Relaxed point defects in CaMo2O7 (P21)

Each is one defect in a periodic cell, named by the atoms that it adds and removes. Nearby atoms may have rearranged, and its site needn't be the most stable one. Unless it was free, the lattice is the bulk crystal's, which may come from another functional.

Ag in place of one Ca atom (AgCa5Mo12O42, charge +1), relaxed in HSE06:
60
Lattice="6.9899 7.3312 0.0153 -1.4052 7.3312 7.2209 5.5848 -7.3312 7.2362" pbc="T T T"
O 5.828 3.866 1.985
O 0.871 -0.212 2.282
O 2.944 3.836 2.282
Mo 4.616 4.332 3.122
O 4.669 5.992 3.343
O 0.974 2.299 3.659
Mo 1.032 0.648 3.864
O 7.713 2.532 4.041
Mo 7.781 0.859 4.121
O 2.659 0.242 4.71
O 4.792 3.546 4.651
O 4.991 10.888 4.664
O 2.573 7.604 4.893
O 6.84 7.561 5.035
O 6.609 0.297 5.27
Mo 3.29 0.029 6.454
Mo 3.44 7.36 6.531
Mo 10.061 0.003 6.578
O 4.497 6.004 6.622
O 4.271 -1.361 6.754
O 2.263 4.041 6.849
Ca 4.612 -3.814 6.925
O 9.247 3.534 6.903
Ca 4.795 3.673 6.94
O 2.215 10.583 6.852
Ca 4.68 11.023 6.914
O 4.263 1.352 6.987
O 4.484 8.672 6.983
O 11.193 1.201 7.102
O 6.884 -2.584 7.325
O -0.296 5.337 7.436
O 6.939 5.04 7.473
O 8.886 7.299 7.451
Ca 6.546 7.413 7.491
Ca 6.396 -0.041 7.566
O 8.7 -0.015 7.632
Ag -0.331 7.341 7.566
O 7.003 9.936 7.579
O 2.229 7.171 7.705
O 6.791 -5.327 7.772
O 6.832 2.343 7.765
Mo 7.861 -3.889 7.879
Mo 0.895 4.049 7.854
Mo 7.909 3.689 7.957
O 4.488 -3.401 9.192
O 4.399 3.884 9.207
O 1.512 4.123 9.556
O 8.589 3.892 9.654
O 6.204 7.526 9.74
O 6.154 0.052 9.968
Mo 3.242 4.37 10.395
Mo 10.296 4.366 10.396
O 10.356 6.025 10.635
O 3.424 6 10.718
Mo 6.431 0.684 11.538
O 6.302 2.342 11.479
O 3.388 3.477 11.87
O 8.051 7.705 12.096
O 5.37 0.015 12.837
O 9.407 5.793 13.867

Ag in place of one Ca atom (AgCa5Mo12O42, atomic moments summing to 1 μB), loosely relaxed in HSE06:
60
Lattice="6.9899 7.3312 0.0153 -1.4052 7.3312 7.2209 5.5848 -7.3312 7.2362" pbc="T T T"
O 5.842 3.873 1.997
O 2.96 3.903 2.303
O 0.804 -0.196 2.402
Mo 4.632 4.349 3.133
O 4.703 6.009 3.36
O 0.935 2.297 3.693
Mo 0.993 0.645 3.936
O 7.735 2.516 4.032
Mo 7.793 0.841 4.121
O 4.811 3.551 4.659
O 2.649 0.231 4.78
O 2.571 7.596 4.91
O 6.796 7.553 5.122
O 6.606 0.295 5.259
Mo 3.273 0.019 6.507
Mo 10.102 0.025 6.58
Mo 3.387 7.356 6.558
O 4.446 5.995 6.662
O 4.271 -1.37 6.769
O 2.293 3.899 6.822
O 2.256 10.687 6.839
Ca 4.695 -3.778 6.933
O 9.274 3.556 6.89
Ca 4.761 3.663 6.941
Ca 4.714 11.014 6.934
O 4.258 1.341 7.036
O 4.431 8.67 7.018
O 11.204 1.257 7.086
O 6.908 -2.432 7.309
O -0.234 5.151 7.379
O 6.933 5.029 7.453
Ag -0.394 7.347 7.549
O 8.882 7.256 7.523
Ca 6.51 7.39 7.48
Ca 6.403 -0.045 7.559
O 8.741 0.006 7.629
O 7.014 9.78 7.603
O 6.824 -5.131 7.732
O 6.854 2.335 7.709
O 2.153 7.174 7.705
Mo 0.916 3.906 7.833
Mo 7.89 -3.751 7.859
Mo 7.918 3.685 7.923
O 4.474 -3.386 9.2
O 4.423 3.88 9.217
O 8.577 3.864 9.634
O 1.533 4.068 9.551
O 6.203 7.495 9.75
O 6.196 0.019 9.89
Mo 3.239 4.371 10.378
Mo 10.268 4.37 10.389
O 10.288 6.032 10.608
O 3.401 6.01 10.671
O 6.292 2.342 11.411
Mo 6.434 0.675 11.474
O 3.381 3.509 11.872
O 10.545 3.58 11.904
O 8.063 7.68 12.095
O 5.33 0.038 12.681
O 9.482 5.834 13.899

Ag in place of one Ca atom (AgCa5Mo12O42, charge -1), relaxed in HSE06:
60
Lattice="6.9899 7.3312 0.0153 -1.4052 7.3312 7.2209 5.5848 -7.3312 7.2362" pbc="T T T"
O 5.868 3.931 1.994
O 2.994 3.977 2.342
O 7.729 7.185 2.613
Mo 4.669 4.391 3.151
O 4.737 6.048 3.398
O 0.866 2.361 3.798
O 7.806 2.414 3.882
Mo 0.951 0.703 4.07
O 4.876 3.567 4.665
O 2.649 0.286 4.885
O 2.519 7.594 4.958
O 6.65 0.296 5.258
O 6.749 7.574 5.257
Mo 3.27 0.01 6.585
Mo 10.166 0.031 6.591
Mo 3.315 7.352 6.604
O 4.26 -1.395 6.749
O 4.337 5.954 6.719
O 2.353 3.562 6.821
Ca 4.782 -3.743 6.934
Ca 4.75 3.629 6.939
O 9.296 3.611 6.85
Ca 4.737 10.998 6.935
O 4.307 1.294 7.138
O 11.147 1.355 7.089
O 4.372 8.657 7.081
O -0.114 4.878 7.225
O 6.909 -2.312 7.308
O 6.891 4.987 7.369
Ca 6.453 7.303 7.513
O 8.795 -0.064 7.623
Ca 6.433 -0.022 7.558
O 8.892 7.195 7.617
Ag -0.444 7.267 7.559
O 6.89 -4.957 7.706
O 6.935 2.307 7.69
O 2.07 7.19 7.737
Mo 0.968 3.684 7.831
O 7.017 9.572 7.754
Mo 7.932 -3.608 7.864
Mo 7.938 3.703 7.879
O 4.466 -3.364 9.197
O 4.467 3.933 9.21
O 1.585 4.036 9.54
O 8.576 3.938 9.587
O 6.24 -0.049 9.825
O 6.243 7.28 9.791
Mo 3.263 4.419 10.356
Mo 10.258 4.399 10.379
O 3.377 6.071 10.611
O 10.292 6.058 10.612
O 6.375 2.4 11.19
Mo 6.444 8.08 11.318
Mo 6.436 0.728 11.374
O 3.431 3.598 11.872
O 10.486 3.585 11.89
O 8.112 7.625 12.096
O 5.223 0.25 12.486
O 9.647 5.897 13.937
O 7.889 3.512 14.068
